Relaxed surfaces of BiInO2 (P63/mmc)

Miller indices refer to the conventional cell with roughly a = 3.3 Å, c = 13.8 Å. A slab's termination, or an adsorbate's site, needn't be the most stable one. Unless it was free, the lattice is the bulk crystal's, which may come from another functional.

A (0001) slab (2 Bi, 2 In and 4 O atoms), relaxed in PBEsol with the first 3 atoms held:
8
Lattice="3.3394 0 0 -1.6697 2.892 0 0 0 25.8876" pbc="T T F"
Bi 0 1.928 11.76
O 0 1.928 14.128
In 0 0 15.209
O 1.67 0.964 7.489
In 0 0 8.286
O 0 1.928 9.624
O 1.67 0.964 16.338
Bi 1.67 0.964 18.59

A (10-10) slab (8 Bi, 8 In and 16 O atoms), relaxed in PBEsol:
32
Lattice="3.3394 0 0 0 13.7958 0 0 0 25.064" pbc="T T F"
Bi 0 10.347 7.253
O 0 8.009 7.38
O 0 12.685 7.38
In 1.67 7.07 8.273
In 1.67 13.624 8.273
O 0 1.06 9.131
Bi 0 3.449 9.141
O 0 5.838 9.131
Bi 1.67 10.347 10.096
O 1.67 8.01 10.218
O 1.67 12.684 10.218
In 0 0.011 11.102
In 0 6.887 11.102
Bi 1.67 3.449 11.909
O 1.67 1.089 12.031
O 1.67 5.809 12.031
O 0 7.987 13.033
O 0 12.706 13.033
Bi 0 10.347 13.155
In 1.67 6.909 13.962
In 1.67 13.785 13.962
O 0 1.112 14.846
O 0 5.786 14.846
Bi 0 3.449 14.968
O 1.67 7.958 15.933
Bi 1.67 10.347 15.923
O 1.67 12.736 15.933
In 0 0.172 16.791
In 0 6.726 16.791
O 1.67 1.111 17.684
O 1.67 5.787 17.684
Bi 1.67 3.449 17.811

A (10-15) slab (24 Bi, 24 In and 48 O atoms), relaxed in PBEsol:
96
Lattice="6.6788 0 0 1.6697 19.9853 0 0 0 26.438" pbc="T T F"
In 6.608 0.175 7.489
Bi 3.898 15.427 7.71
O 1.654 17.975 7.886
O 4.811 17.296 7.959
O 1.666 7.584 8.222
O 5.012 7.586 8.221
Bi 6.706 14.229 8.156
Bi 6.608 3.783 8.381
In 3.35 8.934 8.426
In 6.689 8.949 8.426
O 1.698 10.322 8.434
O 5.029 10.328 8.422
Bi 3.293 3.897 8.461
O 4.964 0.016 8.886
O 1.599 0.143 8.877
In 6.614 17.889 9.136
In 3.274 18.088 9.313
Bi 5.029 12.079 9.847
O 3.361 15.69 9.762
O 6.711 15.671 9.765
Bi 1.797 12.008 9.924
O 3.331 5.331 10.068
O 6.67 5.317 10.064
In 1.651 6.834 10.213
In 5.017 6.834 10.212
Bi 1.719 1.743 10.347
Bi 5.036 1.688 10.295
O 3.332 8.221 10.514
O 6.669 8.254 10.518
O 5 17.908 10.706
O 1.618 17.864 10.764
In 1.686 15.758 11.241
In 5.015 15.788 11.245
O 1.685 13.651 11.774
O 5.02 13.665 11.759
Bi 6.568 9.999 12.031
O 1.686 3.366 12.132
O 4.996 3.352 12.086
Bi 3.254 9.95 12.065
In 6.68 4.75 12.228
In 3.346 4.771 12.28
O 1.679 6.204 12.311
O 5.016 6.201 12.311
Bi 8.257 19.519 12.405
Bi 4.939 19.551 12.393
O 3.355 15.844 12.657
O 6.688 15.849 12.658
In 3.344 13.705 13.223
In 6.674 13.711 13.215
O 3.33 11.567 13.78
O 6.663 11.572 13.781
Bi 1.762 7.897 14.033
Bi 5.079 7.865 14.045
O 3.332 1.23 14.127
O 6.669 1.227 14.127
In 1.668 2.68 14.21
In 5.003 2.659 14.158
O 6.662 4.065 14.306
O 3.352 4.079 14.352
Bi 3.45 17.417 14.407
Bi 6.764 17.466 14.373
O 1.654 13.765 14.664
O 4.998 13.751 14.679
In 5.003 11.628 15.193
In 1.654 11.658 15.197
O 5.018 9.508 15.732
O 1.722 9.552 15.674
O 3.349 19.162 15.92
O 6.686 19.195 15.924
Bi 3.313 5.743 16.143
Bi 6.629 5.688 16.09
In 3.331 0.597 16.226
In 6.698 0.597 16.225
O 1.679 2.114 16.374
O 5.017 2.1 16.37
Bi 1.543 15.408 16.514
Bi 4.989 15.337 16.591
O 3.307 11.745 16.673
O 6.658 11.726 16.676
In 6.744 9.328 17.125
In 3.404 9.527 17.302
O 6.75 7.288 17.561
O 3.385 7.414 17.552
Bi 5.055 3.534 17.977
O 1.642 17.094 18.004
O 4.99 17.088 18.016
In 3.33 18.468 18.012
In 6.669 18.482 18.012
Bi 1.74 3.648 18.056
O 1.673 19.832 18.216
O 5.006 19.83 18.217
Bi 3.312 13.187 18.282
O 5.207 10.12 18.479
O 1.685 9.441 18.552
Bi 6.121 11.989 18.728
In 1.741 7.256 18.949

A (10-11) slab (16 Bi, 16 In and 32 O atoms), relaxed in PBEsol:
64
Lattice="6.6788 0 0 1.6697 14.0956 0 0 0 25.7819" pbc="T T F"
In 6.68 0.016 7.257
O 1.671 8.019 8.1
O 5.009 8.014 8.104
Bi 1.671 10.317 8.335
Bi 5.01 10.374 8.365
O 1.536 0.932 8.562
O 5.147 0.933 8.563
Bi 1.646 3.065 8.842
Bi 5.035 3.066 8.843
In 3.344 6.917 8.816
In 6.674 6.919 8.815
O 1.67 12.561 8.98
O 5.009 12.424 9.174
O 1.669 5.575 9.376
O 5.01 5.564 9.391
In 3.363 13.497 10.024
In 6.655 13.497 10.023
O 3.336 7.482 10.9
O 6.682 7.484 10.9
O 3.34 0.304 11.249
Bi 3.334 9.825 11.167
Bi 6.684 9.826 11.166
O 6.679 0.288 11.261
In 1.669 6.165 11.502
In 5.01 6.167 11.507
Bi 3.34 2.578 11.605
Bi 6.679 2.552 11.61
O 3.327 12.063 11.74
O 6.691 12.063 11.74
O 3.338 4.905 12.166
O 6.681 4.905 12.168
In 1.67 12.919 12.896
In 5.009 12.899 12.886
O 1.671 6.818 13.616
O 5.007 6.817 13.613
O 3.351 13.755 14.042
O 6.666 13.754 14.042
Bi 1.669 9.145 14.177
Bi 5.008 9.17 14.172
In 3.341 5.558 14.279
In 6.677 5.555 14.274
O 1.67 11.418 14.533
O 5.008 11.434 14.521
Bi 1.675 1.897 14.615
Bi 5.003 1.896 14.615
O 1.673 4.24 14.882
O 5.006 4.238 14.882
In 3.315 12.321 15.758
In 6.703 12.321 15.759
O 3.34 6.147 16.406
O 6.678 6.158 16.391
O 1.67 13.393 16.608
O 5.009 13.257 16.802
Bi 3.364 8.658 16.94
Bi 6.653 8.656 16.939
In 1.665 4.805 16.966
In 5.013 4.803 16.967
O 3.473 10.79 17.22
O 6.541 10.789 17.219
Bi 6.678 1.348 17.417
Bi 3.338 1.405 17.447
O 3.338 3.703 17.682
O 6.679 3.708 17.677
In 5.008 11.706 18.525

A (11-28) slab (18 Bi, 18 In and 36 O atoms), relaxed in PBEsol with the first 24 atoms held:
72
Lattice="5.784 0 0 0 19.2028 0 0 0 24.8082" pbc="T T F"
O 4.82 0.695 10.829
O 0.964 10.296 10.829
O 3.856 3.409 11.133
O 1.928 13.011 11.133
In 2.892 1.471 11.58
Bi 0.964 6.272 11.58
In 2.892 11.073 11.58
Bi 4.82 15.873 11.58
O 3.856 9.135 12.028
O 1.928 18.736 12.028
O 0.964 2.248 12.332
O 4.82 11.849 12.332
In 0 0.31 12.78
Bi 3.856 5.111 12.78
In 0 9.911 12.78
Bi 1.928 14.712 12.78
O 0.964 7.973 13.228
O 4.82 17.575 13.228
O 3.856 1.086 13.532
O 1.928 10.688 13.532
Bi 0.964 3.949 13.98
In 2.892 8.75 13.98
Bi 4.82 13.551 13.98
In 2.892 18.351 13.98
O 1.714 3.659 7.359
O 4.07 13.261 7.359
Bi 0.875 1.764 7.603
O 0.871 6.806 7.607
Bi 4.909 11.365 7.603
O 4.913 16.407 7.607
In 0.132 5.024 8.149
In 5.652 14.625 8.149
O 5.026 2.891 8.392
O 0.758 12.492 8.392
O 4.018 5.575 8.877
O 1.766 15.176 8.877
Bi 0.927 8.359 9.053
Bi 4.857 17.961 9.053
In 2.943 3.837 9.174
In 2.841 13.438 9.174
O 1.854 1.849 9.497
O 3.93 11.451 9.497
O 1.043 4.515 10.055
O 4.741 14.116 10.055
Bi 3.865 7.427 10.254
Bi 1.919 17.028 10.254
In 5.75 2.642 10.514
In 0.034 12.244 10.514
O 3.882 6.847 14.312
O 1.902 16.449 14.312
O 4.834 9.58 14.796
O 0.95 19.182 14.796
In 0.008 7.581 15.215
In 5.776 17.183 15.215
Bi 3.819 2.767 15.279
Bi 1.965 12.368 15.279
O 1.081 5.692 15.543
O 4.703 15.293 15.543
O 1.968 8.377 15.973
O 3.816 17.979 15.973
In 3.002 6.322 16.243
In 2.782 15.924 16.243
Bi 0.921 1.477 16.461
Bi 4.863 11.079 16.461
O 3.825 4.45 16.745
O 1.959 14.052 16.745
O 4.799 7.088 17.034
O 0.985 16.689 17.034
Bi 3.807 0.415 17.408
Bi 1.976 10.016 17.408
In 5.739 5.144 17.538
In 0.045 14.746 17.538

A (10-14) slab (20 Bi, 20 In and 40 O atoms), relaxed in PBEsol with the first 28 atoms held:
80
Lattice="6.6788 0 0 0 18.0039 0 0 0 24.8457" pbc="T T F"
O 1.67 10.78 10.923
O 5.009 10.78 10.923
Bi 1.67 4.831 10.968
Bi 5.009 4.831 10.968
O 0 1.159 11.662
O 3.339 1.159 11.662
In 1.67 8.713 11.706
In 5.009 8.713 11.706
In 1.67 17.715 11.706
In 5.009 17.715 11.706
O 0 16.267 11.751
O 3.339 16.267 11.751
Bi 1.67 12.595 12.445
Bi 5.009 12.595 12.445
O 1.67 6.646 12.489
O 5.009 6.646 12.489
O 0 8.922 13.139
O 3.339 8.922 13.139
Bi 0 2.973 13.184
Bi 3.339 2.973 13.184
In 0 6.855 13.922
In 3.339 6.855 13.922
In 0 15.857 13.922
In 3.339 15.857 13.922
O 1.67 17.304 13.878
O 5.009 17.304 13.878
O 1.67 14.409 13.967
O 5.009 14.409 13.967
O 0.008 2.03 7.424
O 3.349 2.029 7.422
O 0.016 4.774 7.396
O 3.355 4.77 7.403
In 1.668 12.442 7.381
In 5.006 12.477 7.406
In 1.681 3.407 7.481
In 5.021 3.408 7.48
Bi 1.676 16.418 7.987
Bi 5.019 16.359 8.026
O 1.669 10.446 8.111
O 5.007 10.47 8.103
Bi 0.04 6.642 8.652
Bi 3.373 6.619 8.684
O 0.006 12.706 8.815
O 3.329 12.707 8.816
In 3.34 10.498 9.438
In 6.676 10.498 9.437
O 1.674 0.014 9.506
In 0.006 1.534 9.489
In 3.346 1.532 9.487
O 5.015 18 9.505
O 1.677 2.947 9.638
O 5.015 2.943 9.637
Bi 0.003 14.506 10.177
Bi 3.311 14.518 10.166
O 0.002 8.452 10.293
O 3.342 8.451 10.296
O 0.073 4.82 14.663
O 3.418 4.809 14.658
Bi 6.654 10.649 14.748
Bi 3.363 10.655 14.742
O 1.694 7.168 15.35
O 5.029 7.361 15.25
Bi 4.447 0.813 15.576
Bi 1.011 1.637 15.87
In 1.646 13.826 16.026
In 4.985 13.809 16.024
In 5.071 4.475 16.072
O 3.314 12.544 16.168
O 6.668 12.55 16.172
O 3.301 15.34 16.17
O 6.606 15.364 16.17
In 1.735 5.148 16.282
O 5.646 2.52 16.485
Bi 1.697 8.867 16.717
O 2.028 3.184 16.785
O 3.68 5.675 17.254
O 6.488 5.692 17.251
Bi 5.073 7.267 17.348
Bi 6.297 17.06 17.536
Bi 3.178 16.883 17.738

A (21-30) slab (20 Bi, 20 In and 40 O atoms), relaxed in PBEsol:
80
Lattice="8.8352 0 0 0 13.7958 0 0 0 25.0263" pbc="T T F"
O 0.75 7.96 7.363
Bi 0.73 10.347 7.377
O 0.75 12.733 7.363
In 2.446 0.021 7.833
In 2.446 6.877 7.833
O 4.174 1.109 8.011
Bi 4.26 3.449 8.036
O 4.174 5.789 8.011
Bi 6.314 10.347 8.226
O 6.398 8.049 8.451
O 6.398 12.644 8.451
In 8.212 7.096 8.79
In 8.212 13.598 8.79
Bi 1.134 3.449 8.986
O 1.128 1.097 9.145
O 1.128 5.801 9.145
Bi 3.241 10.347 9.377
O 3.171 8.007 9.502
O 3.171 12.687 9.502
In 5.081 0.003 9.688
In 5.081 6.895 9.688
Bi 6.935 3.449 10.031
O 6.962 1.076 10.108
O 6.962 5.822 10.108
Bi 8.831 10.347 10.433
O 0.039 8.021 10.621
O 0.039 12.673 10.621
In 1.911 0.008 10.934
In 1.911 6.89 10.934
Bi 3.74 3.449 11.098
O 3.801 1.087 11.205
O 3.801 5.811 11.205
O 5.688 7.982 11.59
Bi 5.763 10.347 11.563
O 5.688 12.712 11.59
In 7.544 0.009 11.993
In 7.544 6.889 11.993
O 0.606 1.093 12.317
Bi 0.617 3.449 12.275
O 0.606 5.805 12.317
O 2.549 7.991 12.71
O 2.549 12.703 12.71
Bi 2.538 10.347 12.751
In 4.446 6.906 13.034
In 4.446 13.787 13.034
O 6.302 1.084 13.437
O 6.302 5.814 13.437
Bi 6.228 3.449 13.463
O 8.189 7.984 13.821
O 8.189 12.709 13.821
Bi 8.25 10.347 13.928
In 1.244 6.905 14.092
In 1.244 13.788 14.092
O 3.117 1.123 14.405
O 3.117 5.775 14.405
Bi 3.159 3.449 14.594
O 5.029 7.974 14.918
O 5.029 12.72 14.918
Bi 5.056 10.347 14.995
In 6.909 6.901 15.338
In 6.909 13.793 15.338
O 8.82 1.109 15.524
O 8.82 5.789 15.524
Bi 8.75 3.449 15.649
O 2.028 7.995 15.882
O 2.028 12.699 15.882
Bi 2.021 10.347 16.04
In 3.778 0.198 16.237
In 3.778 6.7 16.237
O 5.593 1.151 16.575
O 5.593 5.747 16.575
Bi 5.676 3.449 16.8
O 7.816 8.007 17.015
Bi 7.73 10.347 16.99
O 7.816 12.687 17.015
In 0.71 6.919 17.193
In 0.71 13.775 17.193
Bi 2.426 3.449 17.65
O 2.405 1.063 17.663
O 2.405 5.835 17.663

A (10-16) slab (12 Bi, 12 In and 24 O atoms), relaxed in PBEsol:
48
Lattice="3.3394 0 0 0 22.1678 0 0 0 24.1667" pbc="T T F"
Bi 0 3.737 7.278
O 1.67 21.899 7.337
O 1.67 7.49 7.418
In 0 8.817 7.759
O 1.67 10.197 7.877
Bi 0 14.068 7.964
O 1.67 17.946 7.985
In 1.67 20.026 7.989
Bi 1.67 1.283 8.839
O 0 5.031 9.015
In 1.67 6.534 9.311
In 0 17.622 9.334
O 0 19.865 9.322
Bi 1.67 11.718 9.535
O 0 15.4 9.687
O 0 7.901 9.772
O 1.67 17.49 10.815
O 1.67 2.79 10.923
Bi 0 21.466 11.046
In 0 4.169 11.123
In 1.67 15.373 11.238
O 1.67 5.617 11.281
Bi 0 9.456 11.517
O 1.67 13.201 11.527
O 0 15.289 12.64
Bi 1.67 19.033 12.649
O 0 0.705 12.885
In 0 13.117 12.928
In 1.67 2.153 13.044
Bi 1.67 7.024 13.121
O 0 3.532 13.244
O 0 10.999 13.351
O 1.67 20.588 14.394
O 1.67 13.089 14.479
Bi 0 16.772 14.632
O 1.67 8.625 14.845
In 1.67 10.868 14.833
In 0 21.955 14.855
O 1.67 1.291 15.151
Bi 0 5.039 15.327
In 0 8.464 16.178
O 0 10.544 16.182
Bi 1.67 14.422 16.202
O 0 18.293 16.29
In 1.67 19.673 16.407
O 0 21 16.749
O 0 6.591 16.83
Bi 1.67 2.585 16.889

A (1 0 -1 10) slab (18 Bi, 18 In and 36 O atoms), relaxed in PBEsol:
72
Lattice="3.3394 0 0 0 32.0419 0 0 0 25.5421" pbc="T T F"
O 1.67 1.699 7.265
Bi 1.67 27.519 7.591
O 1.67 17.02 7.839
In 0 2.851 7.903
O 1.67 20.981 8.113
Bi 1.67 10.804 8.223
O 1.67 4.21 8.333
In 1.67 19.006 8.331
O 0 30.985 8.419
Bi 0 24.97 8.678
In 1.67 0.215 8.812
In 0 16.32 9.049
O 0 14.199 9.054
Bi 0 8.239 9.241
O 0 18.582 9.582
O 1.67 28.375 9.569
O 0 1.557 9.656
Bi 1.67 22.154 9.903
Bi 1.67 5.336 10.212
O 1.67 11.578 10.242
In 0 29.817 10.162
In 1.67 13.853 10.342
O 1.67 16.039 10.556
O 0 25.735 10.761
O 1.67 31.034 10.814
O 0 8.982 11.343
In 1.67 27.091 11.385
Bi 0 2.675 11.607
Bi 0 19.747 11.57
In 0 11.231 11.7
O 0 13.365 11.785
O 0 28.411 11.862
O 1.67 23.221 12.342
O 1.67 6.396 12.548
Bi 1.67 17.026 12.632
In 1.67 8.55 12.771
In 0 24.571 12.771
Bi 1.67 0.074 12.91
O 1.67 10.704 12.994
O 1.67 25.921 13.2
O 0 20.731 13.68
O 0 3.735 13.757
In 0 5.869 13.842
Bi 0 14.425 13.935
Bi 0 29.395 13.972
O 0 8.118 14.199
In 1.67 22.051 14.157
O 1.67 18.108 14.728
O 0 23.407 14.781
O 1.67 1.061 14.986
In 1.67 3.247 15.2
O 1.67 5.522 15.3
Bi 1.67 11.764 15.33
In 0 19.325 15.38
Bi 1.67 26.988 15.639
O 0 15.543 15.886
O 1.67 20.767 15.973
O 0 30.56 15.96
Bi 0 8.861 16.301
In 0 0.78 16.493
O 0 2.901 16.488
In 1.67 16.886 16.731
Bi 0 24.172 16.864
O 0 18.157 17.123
O 1.67 12.89 17.21
In 1.67 30.136 17.211
Bi 1.67 6.296 17.319
O 1.67 28.161 17.429
In 0 14.249 17.639
O 1.67 0.08 17.703
Bi 1.67 21.623 17.951
O 1.67 15.401 18.277

A (10-13) slab (20 Bi, 20 In and 40 O atoms), relaxed in PBEsol:
80
Lattice="6.6788 0 0 1.6697 16.2971 0 0 0 26.7006" pbc="T T F"
In 0.131 0.245 7.463
Bi 6.803 3.892 7.535
Bi 3.396 4.121 7.499
O 6.671 8.732 8.24
O 3.35 8.705 8.302
O 1.701 14.506 8.278
O 3.357 5.969 8.639
In 1.629 7.538 8.599
In 5.058 7.513 8.587
O 5.21 13.738 8.58
O 6.717 5.892 8.677
O 5.101 0.524 8.762
Bi 6.098 11.814 8.794
O 1.766 0.352 8.869
Bi 3.258 10.748 9.41
In 3.404 14.616 9.555
In 6.726 14.896 9.607
Bi 4.935 2.448 9.768
Bi 1.691 2.275 9.889
O 1.67 7.265 10.741
O 5.009 7.26 10.722
O 6.649 12.603 10.724
O 3.309 12.741 10.745
In 6.691 5.809 10.922
In 3.345 5.852 10.95
O 1.701 4.435 11.123
O 5.002 4.458 11.134
O 1.66 15.061 11.105
O 5.054 15.1 11.063
Bi 4.965 9.406 11.773
Bi 1.543 9.332 11.899
In 1.648 13.153 12.083
In 4.985 13.184 12.08
Bi 6.733 0.754 12.288
Bi 3.432 0.742 12.355
O 3.358 5.725 13.138
O 6.702 5.71 13.114
O 4.972 11.267 13.149
O 1.645 11.264 13.212
In 1.695 4.264 13.296
In 5.025 4.278 13.314
O 3.37 2.817 13.511
O 6.696 2.835 13.483
O 3.311 13.604 13.488
O 6.646 13.57 13.473
Bi 3.421 7.843 14.259
Bi 6.735 7.764 14.328
In 3.326 11.703 14.583
In 6.644 11.657 14.571
Bi 3.201 15.54 14.752
Bi 6.619 15.456 14.862
O 1.691 4.1 15.469
O 5.023 4.115 15.495
O 3.334 9.769 15.518
O 6.711 9.737 15.59
In 3.357 2.726 15.719
In 6.688 2.728 15.666
O 1.667 1.311 15.919
O 5.022 1.292 15.925
O 4.985 12.091 15.918
O 1.63 12.208 15.951
Bi 1.712 6.166 16.734
Bi 5.014 6.211 16.797
In 1.717 9.943 17.02
In 5.076 10.199 17.093
Bi 4.943 14.114 17.239
O 5.085 8.159 17.778
O 6.708 2.738 17.929
O 1.738 8.022 17.868
Bi 7.747 12.985 17.884
O 3.365 2.618 18.007
In 1.681 1.082 18.068
In 5.037 1.096 18.076
O 6.873 11.069 18.091
O 5.036 16.139 18.337
O 3.369 10.315 18.358
O 1.683 16.279 18.517
Bi 6.742 4.578 19.042
Bi 3.438 4.671 19.162
In 3.446 8.277 19.172

A (11-21) slab (28 Bi, 28 In and 56 O atoms), relaxed in PBEsol:
112
Lattice="11.5679 0 0 2.892 13.8965 0 0 0 26.0632" pbc="T T F"
In 2.949 13.825 7.21
O 7.985 1.212 7.482
O 1.855 1.135 7.595
Bi 7.754 3.278 7.674
Bi 1.863 3.371 7.713
O 1.734 5.788 8.039
O 7.523 5.81 8.027
In 5.805 6.813 8.328
In 11.584 6.818 8.329
O 4.087 7.908 8.27
O 9.88 7.907 8.274
Bi 3.991 10.237 8.504
Bi 9.762 10.316 8.502
O 3.967 12.588 8.875
O 9.818 12.493 8.969
In 11.471 13.834 8.954
In 5.716 13.878 9.048
O 10.592 0.835 9.052
O 4.699 0.902 9.154
Bi 4.778 3.119 9.171
Bi 10.58 3.16 9.219
In 8.685 6.676 9.633
O 4.768 5.516 9.685
O 10.564 5.504 9.692
In 2.905 6.672 9.653
O 6.798 7.806 9.967
O 12.593 7.801 9.96
Bi 12.509 10.165 10.033
Bi 6.737 10.155 10.056
O 6.711 12.465 10.413
O 12.512 12.478 10.401
In 8.667 13.498 10.471
In 2.88 13.5 10.567
O 1.866 0.76 10.825
O 7.665 0.762 10.751
Bi 1.942 3.111 10.903
Bi 7.69 3.101 10.877
O 1.926 5.415 11.248
O 7.708 5.417 11.239
In 5.781 6.463 11.418
In 11.566 6.466 11.42
O 3.866 7.542 11.506
O 9.654 7.538 11.497
Bi 9.698 9.888 11.645
Bi 3.902 9.88 11.653
O 9.643 12.226 12.037
O 3.864 12.223 12.066
In 5.78 13.315 12.248
In 11.546 13.317 12.201
O 4.821 0.478 12.334
O 10.591 0.479 12.363
Bi 4.827 2.807 12.531
Bi 10.593 2.808 12.58
O 4.812 5.154 12.883
O 10.594 5.156 12.886
In 2.895 6.245 13.04
In 8.673 6.247 13.023
O 6.755 7.338 13.18
O 12.542 7.337 13.177
Bi 6.741 9.685 13.532
Bi 12.543 9.684 13.483
O 6.747 12.014 13.73
O 12.545 12.013 13.7
In 8.68 13.073 13.815
In 2.914 13.071 13.862
O 1.925 0.266 14.026
O 7.704 0.269 13.997
Bi 1.87 2.604 14.419
Bi 7.666 2.612 14.41
O 1.914 4.954 14.566
O 7.702 4.95 14.557
In 5.787 6.029 14.645
In 11.569 6.026 14.643
O 3.86 7.075 14.825
O 9.642 7.077 14.816
Bi 3.878 9.391 15.186
Bi 9.626 9.381 15.16
O 9.702 11.732 15.238
O 3.903 11.73 15.312
In 11.58 12.889 15.496
In 5.793 12.891 15.592
O 4.857 0.027 15.65
O 10.624 0.015 15.662
Bi 4.831 2.337 16.007
Bi 10.627 2.327 16.03
O 4.77 4.686 16.096
O 10.543 4.691 16.103
In 2.883 5.817 16.431
In 8.663 5.821 16.41
O 6.8 6.976 16.378
O 12.572 6.988 16.372
Bi 12.556 9.333 16.844
Bi 6.79 9.373 16.892
O 6.869 11.59 16.91
O 12.544 11.657 17.011
In 8.744 12.51 17.015
O 1.75 -0.001 17.094
In 2.989 12.554 17.109
O 10.493 13.801 17.188
Bi 1.806 2.176 17.561
Bi 7.577 2.255 17.559
In 5.763 5.679 17.735
In 11.552 5.675 17.734
O 1.688 4.585 17.789
O 7.481 4.584 17.793
O 4.045 6.682 18.037
O 9.833 6.704 18.024
Bi 9.705 9.121 18.351
Bi 3.814 9.214 18.389
O 9.712 11.357 18.468
O 3.583 11.28 18.581
In 11.51 12.564 18.854

A (21-32) slab (20 Bi, 20 In and 40 O atoms), relaxed in PBEsol:
80
Lattice="8.8352 0 0 -2.5243 13.9679 0 0 0 25.2775" pbc="T T F"
O 2.183 1.141 7.424
Bi 1.916 3.194 7.679
O 7.075 7.84 7.709
In 3.137 13.74 7.782
O 1.663 5.737 8.027
In -0.073 6.753 8.07
Bi -1.807 10.33 8.093
O 7.415 0.868 8.485
Bi 7.534 3.032 8.562
O -1.746 12.462 8.596
O 3.931 7.832 8.831
Bi 3.809 10.091 8.885
In -0.085 13.769 8.936
In 5.737 6.804 9.023
O 7.468 5.473 9.203
O 4.402 0.69 9.469
O 3.818 12.381 9.502
Bi 4.49 3.002 9.734
In 2.562 6.509 9.839
O 0.653 7.68 9.884
In 5.683 13.456 9.897
O 4.445 5.375 10.11
Bi 0.707 10.014 10.097
O 1.203 0.585 10.543
O 0.638 12.335 10.476
Bi 1.189 2.926 10.705
O 6.345 7.495 10.975
In 2.542 13.292 11.031
In -0.617 6.316 11.094
Bi 6.274 9.856 11.095
O 1.283 5.217 11.172
O 6.947 0.343 11.595
O 6.313 12.125 11.568
Bi 6.961 2.63 11.892
O 3.167 7.265 11.903
In 5.024 6.121 12.125
In -0.636 13.132 12.099
Bi 3.212 9.595 12.249
O 6.915 4.995 12.266
O 3.783 0.168 12.635
O 3.159 11.918 12.643
Bi 3.73 2.491 13.029
O 0.027 7.091 13.012
In 1.918 5.965 13.152
In 5.053 12.922 13.179
O 3.775 4.821 13.374
Bi -0.019 9.456 13.386
O -0.005 11.743 13.682
O -1.896 13.929 13.71
O 5.659 6.869 14.106
Bi 0.668 2.231 14.183
In 7.559 5.77 14.184
In 1.875 12.762 14.247
O 0.597 4.591 14.302
Bi 5.753 9.16 14.573
O 5.739 11.501 14.734
O 3.779 13.719 14.802
Bi 6.235 2.072 15.181
O 2.497 6.711 15.167
O 6.289 4.406 15.393
In 4.38 5.577 15.439
In -1.265 12.598 15.381
Bi 2.452 9.084 15.543
O 2.54 11.396 15.809
O 0.6 13.673 15.775
O -0.526 6.613 16.075
In 1.205 5.282 16.255
In 4.503 12.285 16.342
Bi 3.133 1.995 16.392
O 3.011 4.254 16.447
Bi -0.592 9.054 16.716
O 6.163 13.592 16.681
O -0.473 11.218 16.793
Bi -0.086 1.756 17.184
In 7.015 5.333 17.207
O 5.279 6.349 17.251
In 1.281 12.314 17.495
O -0.133 4.246 17.568
Bi 5.026 8.892 17.599
O 4.759 10.945 17.853
